Relaxed structures from a DFT study of interstitial Zn at the As core of the 30° Shockley partial in GaAs (F-43m)

They can include metastable forms and reference structures, such as a clean host or a free molecule. Learned potentials proposed many of the starting structures, and made any amorphous part.

The defect in the dipole's cell (As288Ga288Zn, charge +2), relaxed in r2SCAN:
577
Lattice="21.4436 -19.6645 0.9696 20.3312 19.6645 -0.8532 0 0 16.0337" pbc="T T T"
As 12.494 9.407 -0.361
Ga 28.727 10.239 -0.288
As 17.194 6.134 -0.185
As 24.154 6.127 -0.154
Ga 19.514 6.942 -0.153
Ga 26.46 6.943 -0.206
As 19.489 9.399 -0.168
As 26.429 9.397 -0.212
Ga 14.828 10.214 -0.235
Ga 21.806 10.211 -0.163
As 14.853 12.676 -0.207
Ga 24.124 13.486 -0.156
As 21.916 2.854 -0.071
Ga 17.259 3.679 -0.116
Ga 24.222 3.673 -0.097
As 21.811 12.67 -0.128
Ga 17.183 13.486 -0.138
As 24.16 15.947 -0.081
Ga 22.033 0.401 0.046
As 17.248 15.944 -0.049
Ga 19.577 16.776 -0.024
As 12.843 -0.427 0.133
Ga 15.134 0.414 0.057
Ga 26.865 -2.859 0.239
Ga 12.953 -2.888 0.28
Zn 9.47 -0.607 0.268
As 29.296 -6.938 0.402
As 31.641 -3.59 0.396
Ga 10.7 -6.203 0.461
Ga 31.623 -6.072 0.496
As 10.675 -3.757 0.463
As 8.386 -6.985 0.595
Ga 6.136 -2.89 0.723
Ga 33.994 -2.813 0.859
As 6.269 -0.412 0.872
Ga 3.981 0.433 0.943
As 41.208 -0.424 1.106
Ga 38.922 0.414 1.168
As 4.225 2.883 1.198
As 34.16 -0.372 1.289
Ga 6.577 3.694 1.265
As 6.639 6.15 1.366
Ga 34.489 3.746 1.506
As 34.53 6.187 1.54
Ga 8.985 6.93 1.555
Ga 11.328 10.252 1.617
As 11.417 2.818 1.698
As 32.191 2.991 1.678
As 13.687 6.132 1.724
Ga 29.91 7.002 1.672
As 29.891 9.442 1.692
Ga 13.744 3.675 1.803
As 27.624 6.137 1.79
Ga 16.016 6.945 1.805
As 15.999 9.403 1.782
As 22.96 9.391 1.839
Ga 18.324 10.213 1.833
Ga 25.269 10.201 1.802
As 25.259 12.654 1.836
As 18.433 2.858 1.91
As 25.385 2.857 1.911
Ga 20.746 3.671 1.92
Ga 27.683 3.681 1.852
As 20.679 6.125 1.859
Ga 22.992 6.936 1.851
As 18.34 12.673 1.869
Ga 20.66 13.49 1.885
As 23.224 -0.418 2.048
As 30.044 -0.413 1.954
Ga 25.525 0.403 2.01
As 20.715 15.948 1.971
Ga 23.033 16.783 1.951
As 16.265 -0.413 2.094
Ga 18.567 0.407 2.056
As 18.727 -16.788 2.211
Ga 21.038 -15.954 2.174
As 21.048 -3.683 2.19
Ga 16.4 -2.866 2.209
Ga 23.361 -2.871 2.193
Ga 11.764 0.427 2.182
As 21.108 -13.5 2.254
Ga 16.5 -12.668 2.313
Ga 23.427 -12.679 2.263
As 16.506 -10.218 2.336
As 23.452 -10.224 2.291
Ga 18.815 -9.404 2.292
Ga 25.778 -9.413 2.334
As 18.794 -6.951 2.273
As 25.771 -6.956 2.307
Ga 14.152 -6.149 2.344
Ga 21.106 -6.137 2.258
As 14.102 -3.694 2.29
As 28.054 -3.681 2.285
Ga 30.373 -2.825 2.322
Ga 28.096 -6.138 2.379
Ga 32.166 0.652 2.385
As 30.45 -10.259 2.483
Ga 11.871 -9.419 2.451
As 11.849 -6.969 2.469
As 32.792 -6.936 2.535
Ga 9.544 -3.027 2.546
Ga 7.23 -6.204 2.625
As 9.573 -0.588 2.586
As 7.234 -3.76 2.698
Ga 35.131 -6.153 2.755
As 35.187 -3.693 2.844
Ga 37.54 -2.893 2.931
Ga 7.399 0.461 2.933
As 2.86 -0.415 2.954
Ga 0.565 0.422 3.021
As 37.782 -0.439 3.152
Ga 35.499 0.363 3.257
As 7.763 2.873 3.285
As 35.616 2.851 3.463
Ga 10.155 3.596 3.623
As 10.158 6.078 3.599
Ga 33.379 6.996 3.556
As 12.492 9.406 3.649
Ga 31.086 3.848 3.691
As 31.052 6.263 3.68
Ga 12.489 6.931 3.702
Ga 28.736 10.22 3.721
As 14.936 2.85 3.848
As 28.844 2.859 3.844
As 17.191 6.128 3.825
Ga 26.465 6.947 3.8
As 19.487 9.396 3.84
As 26.431 9.398 3.796
Ga 14.824 10.218 3.774
Ga 21.804 10.209 3.846
As 14.844 12.683 3.803
As 21.919 2.854 3.933
Ga 17.257 3.674 3.895
Ga 24.222 3.67 3.909
As 24.159 6.125 3.852
Ga 19.512 6.939 3.856
As 21.811 12.668 3.881
Ga 17.175 13.487 3.875
Ga 24.123 13.485 3.856
As 24.163 15.945 3.935
Ga 22.061 0.402 4.038
Ga 28.918 0.378 3.979
As 17.233 15.947 3.97
Ga 19.561 16.777 3.986
As 19.764 -0.415 4.055
As 26.633 -0.423 4.056
Ga 15.123 0.406 4.109
As 22.184 -16.781 4.172
Ga 17.575 -15.963 4.228
Ga 24.513 -15.95 4.181
As 17.577 -3.688 4.209
As 24.536 -3.691 4.219
Ga 19.88 -2.868 4.181
As 12.828 -0.436 4.233
As 17.642 -13.505 4.301
As 24.586 -13.495 4.268
Ga 19.952 -12.681 4.265
Ga 26.918 -12.682 4.333
As 19.97 -10.225 4.293
Ga 15.35 -9.41 4.348
Ga 22.287 -9.409 4.291
As 15.328 -6.961 4.332
As 22.271 -6.954 4.271
Ga 17.633 -6.141 4.276
Ga 24.592 -6.145 4.296
Ga 12.957 -2.893 4.308
Ga 26.854 -2.868 4.254
As 13.047 -10.231 4.426
As 26.952 -10.221 4.352
As 29.299 -6.935 4.409
As 31.657 -3.587 4.4
Ga 29.287 -9.408 4.461
Ga 10.697 -6.194 4.511
Ga 31.628 -6.07 4.501
As 8.39 -6.999 4.609
As 10.68 -3.745 4.557
Ga 6.144 -2.9 4.743
Ga 34.033 -2.85 4.853
As 6.299 -0.433 4.916
Ga 32.248 0.648 4.867
Ga 4.015 0.431 4.979
As 41.16 -0.421 5.119
Ga 38.867 0.415 5.201
As 4.229 2.885 5.213
As 34.371 -0.437 5.283
Ga 6.577 3.703 5.284
As 6.638 6.156 5.378
Ga 34.508 3.751 5.479
As 34.537 6.189 5.54
As 32.226 2.972 5.642
Ga 8.983 6.935 5.564
Ga 11.326 10.255 5.626
As 11.382 2.78 5.712
As 13.675 6.11 5.733
Ga 29.905 7.001 5.713
As 29.893 9.437 5.716
Ga 13.723 3.645 5.813
Ga 27.675 3.682 5.83
As 27.618 6.137 5.799
Ga 16.006 6.933 5.812
As 15.994 9.394 5.788
As 22.959 9.389 5.846
Ga 18.32 10.205 5.84
Ga 25.269 10.197 5.811
As 25.256 12.648 5.847
As 18.445 2.858 5.916
As 25.379 2.854 5.92
Ga 20.755 3.673 5.927
As 20.683 6.126 5.866
Ga 22.995 6.935 5.856
As 18.336 12.664 5.874
Ga 20.655 13.484 5.892
As 30.241 -0.355 5.952
Ga 18.625 0.409 6.05
Ga 25.489 0.4 6.046
As 20.705 15.943 5.974
Ga 23.017 16.78 5.954
As 16.345 -0.425 6.078
As 23.2 -0.422 6.069
As 18.714 -16.786 6.222
Ga 21.029 -15.952 6.184
As 21.046 -3.686 6.199
Ga 16.428 -2.879 6.213
Ga 23.358 -2.873 6.203
As 21.103 -13.497 6.263
Ga 16.505 -12.667 6.316
Ga 23.424 -12.674 6.272
As 16.508 -10.218 6.343
As 23.453 -10.218 6.299
Ga 18.816 -9.405 6.3
Ga 25.78 -9.406 6.346
As 18.794 -6.952 6.283
As 25.778 -6.947 6.316
Ga 14.174 -6.171 6.348
Ga 21.105 -6.139 6.268
As 14.139 -3.719 6.287
As 28.077 -3.661 6.29
Ga 30.402 -2.788 6.321
Ga 11.631 0.376 6.262
Ga 11.887 -9.47 6.449
Ga 28.107 -6.123 6.386
As 30.449 -10.255 6.492
As 11.887 -7.038 6.454
As 32.788 -6.934 6.546
Ga 7.229 -6.215 6.634
Ga 9.528 -3.018 6.63
As 7.225 -3.774 6.721
Ga 35.126 -6.151 6.774
As 35.171 -3.69 6.878
Ga 37.517 -2.88 6.95
As 2.823 -0.416 6.942
Ga 0.547 0.428 7.008
Ga 7.341 0.437 6.985
As 37.697 -0.418 7.197
As 9.514 -0.621 7.257
Ga 35.4 0.442 7.34
As 7.752 2.857 7.296
As 35.594 2.901 7.483
Ga 10.148 3.602 7.631
As 10.153 6.082 7.605
Ga 33.38 6.972 7.568
Ga 31.087 3.724 7.679
As 31.072 6.174 7.681
Ga 12.487 6.932 7.708
As 12.491 9.405 7.655
Ga 28.726 10.222 7.731
As 14.952 2.851 7.849
As 28.815 2.881 7.843
As 17.195 6.133 7.831
Ga 26.46 6.936 7.811
As 19.486 9.396 7.849
As 26.428 9.388 7.805
Ga 14.825 10.212 7.781
As 14.849 12.674 7.809
Ga 29 0.436 7.916
As 21.921 2.853 7.945
Ga 17.266 3.681 7.897
Ga 24.224 3.671 7.92
As 24.154 6.124 7.863
Ga 19.515 6.941 7.863
Ga 21.802 10.207 7.854
As 21.802 12.664 7.89
Ga 17.177 13.484 7.878
Ga 24.113 13.478 7.863
As 24.134 15.934 7.941
As 26.7 -0.411 8.036
As 17.238 15.942 7.967
Ga 19.562 16.776 7.991
As 12.976 -0.463 8.144
As 19.759 -0.416 8.08
Ga 15.223 0.413 8.065
Ga 22.051 0.4 8.062
As 22.18 -16.778 8.178
Ga 17.571 -15.956 8.243
Ga 24.508 -15.944 8.188
As 17.583 -3.693 8.225
As 24.543 -3.683 8.227
Ga 19.884 -2.87 8.194
As 17.638 -13.499 8.313
As 24.583 -13.491 8.275
Ga 19.949 -12.678 8.275
Ga 26.917 -12.684 8.346
As 19.97 -10.222 8.303
Ga 22.287 -9.406 8.3
As 15.331 -6.972 8.348
As 22.274 -6.95 8.28
Ga 17.635 -6.146 8.289
Ga 24.596 -6.139 8.304
Ga 12.995 -2.925 8.298
Ga 26.864 -2.86 8.256
As 13.045 -10.252 8.445
As 26.95 -10.223 8.364
Ga 15.348 -9.423 8.36
As 29.294 -6.935 8.42
As 31.641 -3.588 8.413
Ga 29.284 -9.408 8.47
Ga 10.734 -6.317 8.482
Ga 31.622 -6.07 8.512
As 10.764 -3.906 8.492
As 8.393 -7.008 8.613
Ga 6.1 -2.9 8.743
Ga 33.994 -2.812 8.876
As 6.128 -0.427 8.904
Ga 3.889 0.451 8.989
As 41.18 -0.423 9.115
Ga 38.901 0.416 9.181
As 4.213 2.891 9.224
As 34.162 -0.37 9.305
Ga 6.581 3.686 9.294
As 6.636 6.145 9.392
Ga 34.489 3.745 9.526
As 34.53 6.185 9.564
Ga 8.981 6.932 9.573
Ga 11.327 10.253 9.633
As 11.431 2.807 9.694
As 32.191 2.99 9.697
As 13.69 6.13 9.736
Ga 29.91 6.992 9.69
As 29.895 9.429 9.71
As 9.582 -0.629 9.802
Ga 13.749 3.673 9.812
As 27.623 6.132 9.808
Ga 16.017 6.945 9.82
As 15.998 9.402 9.798
Ga 18.322 10.212 9.85
Ga 25.271 10.202 9.817
As 25.264 12.655 9.848
As 18.443 2.859 9.924
As 25.385 2.855 9.93
Ga 20.752 3.674 9.935
Ga 27.682 3.677 9.87
As 20.682 6.127 9.875
Ga 22.994 6.938 9.867
As 22.961 9.392 9.855
As 18.333 12.67 9.886
Ga 20.651 13.485 9.902
As 30.043 -0.412 9.973
Ga 25.525 0.401 10.031
As 20.695 15.943 9.987
Ga 23.005 16.776 9.964
As 16.325 -0.42 10.101
As 23.225 -0.418 10.073
Ga 11.776 0.392 10.073
Ga 18.609 0.41 10.073
As 18.718 -16.786 10.228
Ga 21.028 -15.949 10.191
As 21.05 -3.683 10.212
Ga 16.43 -2.874 10.224
Ga 23.363 -2.871 10.212
As 21.102 -13.496 10.272
Ga 16.5 -12.67 10.333
Ga 23.422 -12.675 10.281
As 23.449 -10.22 10.309
Ga 18.815 -9.405 10.312
As 18.796 -6.952 10.296
As 25.769 -6.953 10.326
Ga 21.108 -6.138 10.278
As 14.143 -3.72 10.303
As 28.053 -3.68 10.303
Ga 30.373 -2.825 10.34
As 16.507 -10.22 10.358
Ga 25.775 -9.409 10.354
Ga 14.173 -6.173 10.359
Ga 28.095 -6.136 10.398
Ga 9.566 -3.024 10.421
Ga 32.167 0.651 10.403
As 30.448 -10.257 10.5
Ga 11.889 -9.474 10.471
As 11.889 -7.042 10.482
As 32.79 -6.935 10.552
Ga 7.237 -6.197 10.633
As 7.251 -3.751 10.695
Ga 35.13 -6.153 10.771
Ga 7.477 0.405 10.798
As 35.185 -3.693 10.861
Ga 37.536 -2.893 10.95
As 2.771 -0.421 10.967
Ga 0.502 0.429 11.041
As 37.779 -0.438 11.173
Ga 35.496 0.363 11.279
As 7.802 2.822 11.284
As 35.613 2.851 11.485
Ga 10.18 3.593 11.621
As 10.164 6.076 11.607
Ga 33.38 6.993 11.587
Ga 31.086 3.847 11.71
As 31.052 6.261 11.701
Ga 12.494 6.935 11.713
As 12.493 9.408 11.664
Ga 28.736 10.221 11.733
As 17.195 6.132 11.84
Ga 26.465 6.947 11.817
As 26.431 9.398 11.811
Ga 14.825 10.22 11.79
As 14.844 12.684 11.82
As 14.944 2.858 11.856
As 28.844 2.859 11.862
Ga 17.263 3.678 11.907
Ga 24.222 3.67 11.928
As 24.159 6.125 11.87
Ga 19.514 6.941 11.872
As 19.489 9.397 11.856
Ga 21.805 10.209 11.862
As 21.81 12.667 11.895
Ga 17.174 13.488 11.893
Ga 24.122 13.484 11.865
As 24.158 15.942 11.936
Ga 28.918 0.378 11.999
As 21.918 2.855 11.952
As 17.23 15.946 11.989
Ga 19.557 16.777 12.008
As 12.853 -0.444 12.129
As 19.762 -0.414 12.09
As 26.632 -0.423 12.077
Ga 15.135 0.412 12.066
Ga 22.06 0.403 12.066
As 22.17 -16.778 12.189
Ga 17.571 -15.962 12.249
Ga 24.501 -15.942 12.198
As 17.579 -3.686 12.238
As 24.535 -3.689 12.24
Ga 19.882 -2.867 12.205
As 17.64 -13.504 12.322
As 24.58 -13.489 12.286
Ga 19.949 -12.68 12.285
As 19.969 -10.224 12.314
Ga 22.285 -9.408 12.311
As 22.27 -6.953 12.292
Ga 17.634 -6.14 12.3
Ga 24.591 -6.143 12.316
Ga 12.974 -2.899 12.291
Ga 26.854 -2.868 12.274
Ga 26.915 -12.682 12.352
As 26.951 -10.221 12.371
Ga 15.35 -9.411 12.373
As 15.33 -6.961 12.362
As 29.299 -6.935 12.427
As 10.702 -3.772 12.442
As 31.657 -3.587 12.418
As 13.049 -10.235 12.467
Ga 29.286 -9.409 12.479
Ga 10.707 -6.217 12.468
Ga 31.628 -6.071 12.519
As 8.393 -6.998 12.615
Ga 6.134 -2.896 12.733
As 6.252 -0.42 12.81
Ga 34.033 -2.851 12.872
Ga 3.974 0.435 12.935
Ga 32.249 0.647 12.887
As 41.147 -0.422 13.154
Ga 38.858 0.415 13.23
As 4.229 2.881 13.217
As 34.372 -0.438 13.305
Ga 6.591 3.676 13.271
As 6.644 6.137 13.385
Ga 34.508 3.751 13.503
As 34.537 6.191 13.568
Ga 8.988 6.925 13.574
Ga 11.327 10.252 13.642
As 11.424 2.818 13.709
As 32.227 2.972 13.661
As 13.688 6.131 13.746
Ga 29.905 7.009 13.73
As 29.891 9.447 13.733
Ga 13.747 3.675 13.824
Ga 27.674 3.685 13.848
As 27.619 6.141 13.816
Ga 16.017 6.946 13.828
As 16 9.403 13.804
Ga 25.271 10.202 13.826
As 18.438 2.86 13.934
As 25.378 2.856 13.938
Ga 20.75 3.672 13.945
As 20.682 6.126 13.883
Ga 22.994 6.937 13.873
As 22.961 9.391 13.862
Ga 18.325 10.211 13.857
As 18.342 12.669 13.891
As 25.259 12.654 13.856
Ga 20.661 13.488 13.908
As 9.464 -0.583 13.954
As 30.242 -0.356 13.97
As 20.716 15.946 13.99
Ga 23.032 16.781 13.965
As 16.285 -0.414 14.095
As 23.197 -0.421 14.094
Ga 11.702 0.404 14.111
Ga 18.584 0.409 14.072
Ga 25.487 0.402 14.066
As 18.711 -16.787 14.242
Ga 21.025 -15.952 14.204
As 21.043 -3.684 14.223
Ga 16.409 -2.867 14.23
Ga 23.356 -2.872 14.224
As 21.102 -13.497 14.283
Ga 16.505 -12.665 14.339
Ga 23.422 -12.673 14.291
As 23.453 -10.218 14.318
Ga 18.815 -9.403 14.322
As 18.792 -6.95 14.307
As 25.779 -6.946 14.333
Ga 21.104 -6.138 14.289
As 14.112 -3.696 14.308
As 28.077 -3.661 14.308
Ga 30.402 -2.789 14.339
As 16.507 -10.216 14.368
Ga 25.78 -9.405 14.362
Ga 14.159 -6.152 14.366
Ga 28.107 -6.123 14.404
As 30.451 -10.262 14.508
Ga 11.876 -9.43 14.475
As 11.86 -6.985 14.474
Ga 9.531 -3.006 14.457
As 32.788 -6.936 14.563
Ga 7.231 -6.203 14.639
As 7.232 -3.757 14.709
Ga 35.126 -6.152 14.792
Ga 7.344 0.468 14.845
As 35.172 -3.692 14.897
As 2.857 -0.417 14.947
Ga 37.519 -2.881 14.971
Ga 0.57 0.424 15.028
As 37.699 -0.42 15.226
As 7.773 2.86 15.301
Ga 35.402 0.44 15.363
As 35.597 2.898 15.502
Ga 10.172 3.597 15.635
As 10.16 6.078 15.621
Ga 33.374 6.992 15.588
Ga 31.087 3.729 15.696
As 31.071 6.181 15.698
Ga 12.493 6.933 15.724
Ga 29.001 0.438 15.932
As 14.941 2.859 15.868
As 28.816 2.884 15.86
As 19.732 -0.414 16.098
As 26.702 -0.41 16.052
As 22.187 -16.781 16.191
Ga 24.516 -15.949 16.198
As 17.563 -3.683 16.244
As 24.545 -3.683 16.244
Ga 19.869 -2.867 16.213
Ga 17.573 -15.957 16.263
As 17.64 -13.501 16.332
As 24.587 -13.495 16.29
Ga 19.951 -12.679 16.294
As 19.972 -10.223 16.321
Ga 22.289 -9.406 16.319
As 22.276 -6.951 16.297
Ga 17.623 -6.138 16.307
Ga 24.597 -6.139 16.321
Ga 26.922 -12.69 16.351
As 26.953 -10.227 16.375
Ga 15.341 -9.408 16.378
As 15.315 -6.955 16.368
As 13.033 -10.223 16.467
Ga 29.286 -9.412 16.485
